Computed properties of RbMgNaTe2 (I-4m2)

RbMgNaTe2 was built from RbMgAgTe2 (I-4m2; itself a constructed crystal) by replacing Ag by Na.

The geometry is from PBEsol (GPAW, 550 eV cutoff) under symmetry constraints. Values from the hybrid HSE06 (VASP), the machine-learned potential PET-MAD-S 1.6 and r2SCAN (VASP) follow a separate relaxation.

Computing times, on virtual CPUs of a shared AMD EPYC server
Method | k-points | One run
PBEsol (GPAW) | 5×5×5 | 1.7 min on 2 CPUs
r2SCAN (VASP) | 5×5×5 | not given
TM (VASP) | 5×5×5 | not given
DD-RSH-CAM (VASP) | 3×3×3 | not given
HSE06 (VASP) | 4×4×4 | not given
PET-MAD-S 1.6 | n/a | under 1 s on 1 CPU
One run is the wall time to compute the 5-atom cell from scratch, at fixed geometry with those k-points, plus any analysis of its bands, orbitals and charges, which differs between methods. One run of DD-RSH-CAM (VASP) leaves out the run for its permittivity. Semilocal runs correct the energies, forces and stresses of HSE06 (VASP) for a coarse k-mesh, and a single run's time leaves them out.

Spin-orbit coupling is left out of the properties listed below, though the crystal holds Te. The HSE06 k-mesh is coarse, which can put its gap about 0.05 eV off.

data_RbMgNaTe2
_symmetry_space_group_name_H-M 'I-4m2'
_symmetry_Int_Tables_number 119
_cell_length_a 4.73
_cell_length_b 4.73
_cell_length_c 15.189
_cell_angle_alpha 90
_cell_angle_beta 90
_cell_angle_gamma 90
loop_
_atom_site_label
_atom_site_fract_x
_atom_site_fract_y
_atom_site_fract_z
Mg1 0.5 0 0.25
Rb1 0 0 0
Na1 0 0.5 0.25
Te1 0 0 0.3626

Property | PBEsol | HSE06 | PET-MAD-S 1.6 | r2SCAN
Band gap (eV) | 1.74 | 2.57 | n/a | 2.40
Formation energy (eV/atom) | −0.912 | −1.075 | −1.175 | −1.146
Volume per atom (Å³) | 33.98 | 35.44 | 34.84 | 35.21
Bulk modulus (GPa) | 17 | n/a | 18 | n/a
Harmonic-mean electron mass (m_e) | n/a | 0.217 | n/a | 0.230
Harmonic-mean hole mass (m_e) | n/a | 0.82 | n/a | 0.87
Shear modulus (GPa) | 7 | n/a | 8 | n/a
Debye temperature from elasticity (K) | 144 | n/a | 150 | n/a

In PBEsol the gap is indirect; the valence edge is mainly Te p; the conduction edge is mainly Te s and Mg s.

At 0 K, PBEsol finds no imaginary vibration at the zone centre.